Relaxed structures: P-4m2 Ga2AsP(112) [zincblende (110)] on Immm Sr2PdO3(001)

2 cells of Ga2AsP(112) on 6 of Sr2PdO3(001), with [11-1] along [010]; the film is strained by +1.8% and −4.6% in the plane and +1.6% along its normal. The learned potential PET-MAD placed the film on the substrate, for up to three pairs of terminations. DFT then relaxed up to 6 Å on each side of the interface, with the rest of the substrate held and the rest of the film rigid, and the same atoms of each slab alone.

The interface (24 As, 48 Ga, 72 O, 24 P, 24 Pd and 48 Sr atoms), relaxed in r2SCAN+rVV10:
240
Lattice="0 7.9849 0 -10.5551 0 0 0 0 61.44" pbc="T T F"
O -8.794 1.996 6.577
O -5.276 1.996 6.577
O -1.757 1.996 6.577
O -8.794 5.989 6.577
O -5.276 5.989 6.577
O -1.757 5.989 6.577
Sr -7.04 3.991 6.716
Sr -3.522 3.991 6.716
Sr -0.003 3.991 6.716
Sr -7.04 7.983 6.716
Sr -3.522 7.983 6.716
Sr -0.003 7.983 6.716
O -8.802 3.991 8.533
O -5.284 3.991 8.533
O -1.766 3.991 8.533
O -8.802 7.984 8.533
O -5.284 7.984 8.533
O -1.766 7.984 8.533
Pd -8.794 1.994 8.615
Pd -5.275 1.994 8.615
Pd -1.757 1.994 8.615
Pd -8.794 5.987 8.615
Pd -5.275 5.987 8.615
Pd -1.757 5.987 8.615
Sr -7.039 0 10.479
Sr -3.521 0 10.479
Sr -0.003 0 10.479
Sr -7.039 3.992 10.479
Sr -3.521 3.992 10.479
Sr -0.003 3.992 10.479
O -8.795 1.995 10.664
O -5.276 1.995 10.664
O -1.758 1.995 10.664
O -8.795 5.987 10.664
O -5.276 5.987 10.664
O -1.758 5.987 10.664
O -7.037 0 12.943
O -3.518 0 12.943
O 0 0 12.943
O -7.037 3.992 12.943
O -3.518 3.992 12.943
O 0 3.992 12.943
Sr -8.796 1.996 13.113
Sr -5.277 1.996 13.113
Sr -1.759 1.996 13.113
Sr -8.796 5.989 13.113
Sr -5.277 5.989 13.113
Sr -1.759 5.989 13.113
Pd -7.037 0 14.992
Pd -3.518 0 14.992
Pd 0 0 14.992
O -7.037 1.996 14.992
O -3.518 1.996 14.992
O 0 1.996 14.992
Pd -7.037 3.992 14.992
Pd -3.518 3.992 14.992
Pd 0 3.992 14.992
O -7.037 5.989 14.992
O -3.518 5.989 14.992
O 0 5.989 14.992
Sr -8.796 1.996 16.871
Sr -5.277 1.996 16.871
Sr -1.759 1.996 16.871
Sr -8.796 5.989 16.871
Sr -5.277 5.989 16.871
Sr -1.759 5.989 16.871
O -7.037 0 17.041
O -3.518 0 17.041
O 0 0 17.041
O -7.037 3.992 17.041
O -3.518 3.992 17.041
O 0 3.992 17.041
O -8.796 1.996 19.333
O -5.277 1.996 19.333
O -1.759 1.996 19.333
O -8.796 5.989 19.333
O -5.277 5.989 19.333
O -1.759 5.989 19.333
Sr -7.037 0 19.502
Sr -3.518 0 19.502
Sr 0 0 19.502
Sr -7.037 3.993 19.502
Sr -3.518 3.993 19.502
Sr 0 3.993 19.502
O -8.796 0 21.382
O -5.277 0 21.382
O -1.759 0 21.382
Pd -8.796 1.996 21.382
Pd -5.277 1.996 21.382
Pd -1.759 1.996 21.382
O -8.796 3.992 21.382
O -5.277 3.992 21.382
O -1.759 3.992 21.382
Pd -8.796 5.989 21.382
Pd -5.277 5.989 21.382
Pd -1.759 5.989 21.382
Sr -7.037 0 23.261
Sr -3.518 0 23.261
Sr 0 0 23.261
Sr -7.037 3.992 23.261
Sr -3.518 3.992 23.261
Sr 0 3.992 23.261
O -8.796 1.996 23.431
O -5.277 1.996 23.431
O -1.759 1.996 23.431
O -8.796 5.989 23.431
O -5.277 5.989 23.431
O -1.759 5.989 23.431
O -7.085 3.999 25.681
O -3.507 3.999 25.675
O -7.069 7.981 25.678
O -3.518 7.978 25.667
O -0.006 7.98 25.744
O -0.021 4.001 25.822
Sr -8.762 1.978 25.915
Sr -5.283 2.005 25.875
Sr -1.766 1.977 25.891
Sr -8.743 6.01 25.919
Sr -5.259 5.98 25.877
Sr -1.751 6.011 25.891
O -3.495 1.994 27.723
Pd -3.532 3.996 27.737
Pd -7.079 7.983 27.749
Pd -3.572 7.98 27.721
O -6.96 1.998 27.78
Pd -10.551 4.005 27.82
Pd -7.101 3.998 27.755
O -6.894 5.99 27.802
O -3.422 5.99 27.758
Pd -10.534 7.981 27.806
O -10.454 2.011 27.937
O -10.393 5.982 27.976
Sr -1.823 1.915 29.6
Sr -5.261 2.005 29.638
O -7.036 0.008 29.747
O -3.557 0.003 29.73
O -3.514 3.988 29.747
Sr -5.238 5.979 29.666
Sr -1.788 6.082 29.654
Sr -8.714 1.96 29.784
O -7.045 3.991 29.752
Sr -8.669 6.03 29.827
O -10.533 0.011 29.859
O -10.447 4.018 30.394
Ga -0.384 4.003 32.21
As -6.835 1.939 32.49
As -1.701 1.954 32.571
P -6.775 6.026 32.551
P -1.608 6.012 32.612
Ga -0.421 7.961 32.919
Ga -5.744 4.006 33.082
Ga -5.611 7.956 33.136
As -9.442 3.966 34.394
P -9.324 0.003 34.61
Ga -8.072 5.969 34.57
Ga -8.033 1.998 34.656
Ga -2.679 1.957 34.747
As -4.024 3.976 34.721
Ga -2.7 6.007 34.654
P -4.005 7.98 34.778
Ga -0.078 0.019 36.606
P -6.716 1.995 36.635
Ga -0.02 3.95 36.596
As -6.74 5.966 36.622
Ga -5.42 0.016 36.664
P -1.365 1.999 36.678
Ga -5.394 3.953 36.723
As -1.378 5.961 36.668
Ga -8.005 2.019 38.606
Ga -2.727 2.019 38.606
P -9.322 3.982 38.642
P -4.044 3.982 38.642
As -9.323 7.974 38.642
As -4.045 7.974 38.642
Ga -8.006 5.943 38.677
Ga -2.728 5.943 38.677
As -6.684 1.976 40.634
As -1.407 1.976 40.634
Ga -5.366 4.005 40.598
Ga -0.088 4.005 40.598
P -6.683 5.968 40.633
P -1.405 5.968 40.633
Ga -5.367 7.929 40.669
Ga -0.089 7.929 40.669
As -9.323 3.962 42.626
As -4.045 3.962 42.626
Ga -8.005 5.991 42.59
Ga -2.727 5.991 42.59
P -9.322 7.954 42.625
P -4.044 7.954 42.625
Ga -8.006 1.93 42.661
Ga -2.728 1.93 42.661
P -6.683 1.955 44.617
P -1.405 1.955 44.617
As -6.684 5.948 44.617
As -1.407 5.948 44.617
Ga -5.366 7.977 44.582
Ga -0.088 7.977 44.582
Ga -5.367 3.916 44.653
Ga -0.089 3.916 44.653
Ga -8.005 1.978 46.574
Ga -2.727 1.978 46.574
P -9.322 3.941 46.609
P -4.044 3.941 46.609
Ga -8.006 5.902 46.645
Ga -2.728 5.902 46.645
As -9.323 7.934 46.61
As -4.045 7.934 46.61
As -6.684 1.935 48.601
As -1.407 1.935 48.601
Ga -5.366 3.964 48.566
Ga -0.088 3.964 48.566
P -6.683 5.927 48.601
P -1.405 5.927 48.601
Ga -5.367 7.888 48.637
Ga -0.089 7.888 48.637
Ga -8.011 5.961 50.544
Ga -2.733 5.961 50.544
Ga -8.035 1.902 50.593
Ga -2.758 1.902 50.593
As -9.352 3.938 50.605
As -4.075 3.938 50.605
P -9.346 7.918 50.613
P -4.068 7.918 50.613
P -6.694 1.921 52.541
P -1.416 1.921 52.541
As -6.688 5.932 52.579
As -1.411 5.932 52.579
Ga -5.344 7.963 52.644
Ga -0.067 7.963 52.644
Ga -5.383 3.882 52.676
Ga -0.105 3.882 52.676
Ga -8.362 1.941 54.168
Ga -3.085 1.941 54.168
Ga -8.45 5.894 54.205
Ga -3.173 5.894 54.205
P -9.515 3.885 54.752
P -4.237 3.885 54.752
As -9.553 7.944 54.873
As -4.276 7.944 54.873

The strained slab of P-4m2 Ga2AsP(112) [zincblende (110)] alone (24 As, 48 Ga and 24 P atoms), relaxed in r2SCAN+rVV10:
96
Lattice="0 7.9849 0 -10.5551 0 0 0 0 35.84" pbc="T T F"
As -6.905 1.955 6.659
As -1.628 1.954 6.659
P -6.857 6.023 6.776
P -1.58 6.023 6.776
Ga -5.811 4.011 7.337
Ga -0.533 4.011 7.337
Ga -5.706 7.963 7.375
Ga -0.429 7.963 7.374
Ga -8.009 6.029 8.847
Ga -2.731 6.029 8.847
Ga -7.964 1.947 8.894
Ga -2.687 1.947 8.894
P -9.32 0.007 8.997
P -4.042 0.007 8.997
As -9.321 3.976 8.958
As -4.043 3.976 8.958
Ga -5.389 0.027 10.945
Ga -0.111 0.027 10.945
P -6.698 1.995 10.923
P -1.421 1.995 10.923
As -6.707 5.974 10.924
As -1.43 5.974 10.924
Ga -5.365 3.95 10.999
Ga -0.088 3.95 10.999
Ga -7.999 2.023 12.904
Ga -2.722 2.023 12.904
P -9.316 3.986 12.94
P -4.039 3.986 12.94
As -9.318 7.979 12.94
As -4.04 7.979 12.94
Ga -8 5.947 12.975
Ga -2.723 5.947 12.975
As -6.679 1.98 14.932
As -1.401 1.98 14.932
Ga -5.361 4.009 14.896
Ga -0.083 4.009 14.896
P -6.678 5.972 14.932
P -1.4 5.972 14.932
Ga -5.362 7.933 14.967
Ga -0.084 7.933 14.967
As -9.318 3.966 16.924
As -4.04 3.966 16.924
Ga -7.999 5.995 16.888
Ga -2.722 5.995 16.888
P -9.316 7.958 16.924
P -4.039 7.958 16.924
Ga -8 1.934 16.959
Ga -2.723 1.934 16.959
P -6.678 1.959 18.916
P -1.4 1.959 18.916
As -6.679 5.952 18.916
As -1.401 5.952 18.916
Ga -5.361 7.981 18.88
Ga -0.083 7.981 18.88
Ga -5.362 3.92 18.951
Ga -0.084 3.92 18.951
Ga -7.999 1.982 20.872
Ga -2.722 1.982 20.872
P -9.316 3.945 20.908
P -4.039 3.945 20.908
Ga -8 5.906 20.943
Ga -2.723 5.906 20.943
As -9.318 7.938 20.908
As -4.04 7.938 20.908
As -6.679 1.939 22.9
As -1.401 1.939 22.9
Ga -5.361 3.968 22.864
Ga -0.083 3.968 22.864
P -6.678 5.931 22.899
P -1.4 5.931 22.899
Ga -5.362 7.892 22.935
Ga -0.084 7.892 22.935
Ga -8.006 5.965 24.842
Ga -2.728 5.965 24.842
Ga -8.03 1.907 24.892
Ga -2.752 1.907 24.892
As -9.347 3.943 24.903
As -4.069 3.943 24.903
P -9.34 7.922 24.912
P -4.063 7.922 24.912
P -6.688 1.925 26.839
P -1.411 1.925 26.839
As -6.683 5.936 26.877
As -1.406 5.936 26.877
Ga -5.339 7.967 26.943
Ga -0.061 7.967 26.943
Ga -5.377 3.886 26.974
Ga -0.1 3.886 26.974
Ga -8.357 1.946 28.467
Ga -3.079 1.946 28.467
Ga -8.445 5.898 28.503
Ga -3.167 5.898 28.503
P -9.509 3.889 29.05
P -4.232 3.889 29.05
As -9.548 7.948 29.171
As -4.27 7.948 29.171
